Relaxed structures: P4/mmm BaNb7O9(001) on Fm-3m TaN(100)

1 cell of BaNb7O9(001) on 2 of TaN(100), with [010] along [001]; the film is strained by +4.7% and +4.7% in the plane and −2.8% along its normal. The learned potential PET-MAD placed the film on the substrate, for up to three pairs of terminations. DFT then relaxed up to 6 Å on each side of the interface, with the rest of the substrate held and the rest of the film rigid, and the same atoms of each slab alone.

The interface (BaN12Nb7O9Ta12), relaxed in r2SCAN+rVV10:
41
Lattice="3.1032 3.1032 0 -3.1032 3.1032 0 0 0 38.4" pbc="T T F"
N -0.277 3.003 7.441
N 2.826 3.003 7.441
Ta 1.272 1.448 7.802
Ta 1.272 4.551 7.802
Ta -0.238 3.025 9.727
Ta 2.865 3.025 9.727
N 1.314 1.476 9.978
N 1.314 4.58 9.978
N -0.301 3.01 11.982
N 2.802 3.01 11.982
Ta 1.259 1.462 12.193
Ta 1.259 4.565 12.193
Ta -0.051 3.104 14.192
Ta -0.04 5.991 14.187
N 1.405 1.449 14.406
N 1.602 4.542 14.393
N -0.137 3.087 16.396
N -0.113 6.021 16.397
Ta 1.514 4.542 16.596
Ta 1.326 1.466 16.653
Ta -0.014 2.933 18.625
Ta -0.029 6.148 18.629
N 1.467 4.548 18.78
N -1.513 4.533 18.864
O -0.011 2.968 20.784
O -0.015 6.105 20.784
Nb -1.564 4.535 21.064
Nb -0.006 2.974 22.866
O 1.536 4.535 22.939
Nb -0.004 6.093 22.865
O -0.021 2.997 24.935
Nb -1.591 4.531 24.948
O -0.023 6.067 24.935
Nb -0.014 2.938 27.017
O 1.508 4.53 27
Nb -0.014 6.128 27.017
Nb -1.594 4.533 28.969
O -0.034 3.006 29.099
O -0.047 6.055 29.096
Ba 1.594 4.546 30.74
O 1.358 1.399 30.933

The strained slab of P4/mmm BaNb7O9(001) alone (BaNb7O9), relaxed in r2SCAN+rVV10:
17
Lattice="3.1032 3.1032 0 -3.1032 3.1032 0 0 0 24" pbc="T T F"
O -0.178 3.031 6.983
O 2.925 3.051 6.982
Nb 1.328 1.488 7.107
Nb -0.188 3.013 8.969
Nb 2.928 3.071 8.969
O 1.363 4.592 9.072
Nb 1.328 1.487 11.097
O 2.91 3.01 11.085
O -0.191 3.071 11.085
Nb -0.187 2.997 13.15
Nb 2.917 3.084 13.149
O 1.335 4.589 13.133
Nb 1.336 1.489 15.101
O 2.884 3.011 15.229
O -0.207 3.065 15.231
Ba 1.421 4.606 16.872
O 1.185 1.459 17.065

The interface (BaN12Nb7O9Ta12), relaxed in r2SCAN+rVV10:
41
Lattice="3.1032 3.1032 0 -3.1032 3.1032 0 0 0 38.4" pbc="T T F"
N -0.277 3.003 7.266
N 2.826 3.003 7.266
Ta 1.272 1.448 7.627
Ta 1.272 4.551 7.627
Ta -0.238 3.025 9.552
Ta 2.865 3.025 9.552
N 1.314 1.476 9.803
N 1.314 4.58 9.803
N -0.301 3.01 11.807
N 2.802 3.01 11.807
Ta 1.259 1.462 12.018
Ta 1.259 4.565 12.018
Ta -0.365 2.732 14.016
Ta 2.841 2.889 13.99
N 1.168 4.314 14.24
N -1.793 4.412 14.237
N 2.853 2.97 16.184
N -0.347 2.774 16.311
Ta 1.344 1.372 16.44
Ta 1.168 4.39 16.422
Ta -0.364 5.842 18.244
N 1.18 1.235 18.707
N 1.31 4.418 18.698
Ta -0.267 2.895 18.76
O -0.229 2.95 20.715
Ba 3.029 3.131 21.291
O 1.443 1.536 22.776
O 1.429 4.618 22.782
Nb -0.127 3.073 22.933
Nb 1.448 1.506 24.854
O 2.99 3.079 24.851
Nb 1.445 4.646 24.855
O 1.43 1.545 26.914
Nb -0.132 3.087 26.883
O 1.441 4.619 26.913
O 2.989 3.078 28.946
Nb 1.468 1.492 29.054
Nb 1.432 4.657 29.056
Nb -0.12 3.098 30.922
O 1.452 1.523 31.051
O 1.438 4.627 31.051

The strained slab of P4/mmm BaNb7O9(001) alone (BaNb7O9), relaxed in r2SCAN+rVV10:
17
Lattice="3.1032 3.1032 0 -3.1032 3.1032 0 0 0 24" pbc="T T F"
O -0.11 3.266 6.907
Ba 0.099 0.174 7.126
O -1.528 1.692 8.783
O 1.576 1.744 8.783
Nb 0.023 3.273 8.886
O 0.025 0.168 10.873
Nb -1.531 1.742 10.862
Nb 1.59 1.692 10.862
O -1.514 1.705 12.929
O 1.577 1.735 12.93
Nb 0.016 3.277 12.899
O 0.033 0.165 14.962
Nb -1.523 1.744 15.072
Nb 1.616 1.682 15.07
Nb 0.028 3.287 16.938
O -1.517 1.714 17.067
O 1.599 1.713 17.067
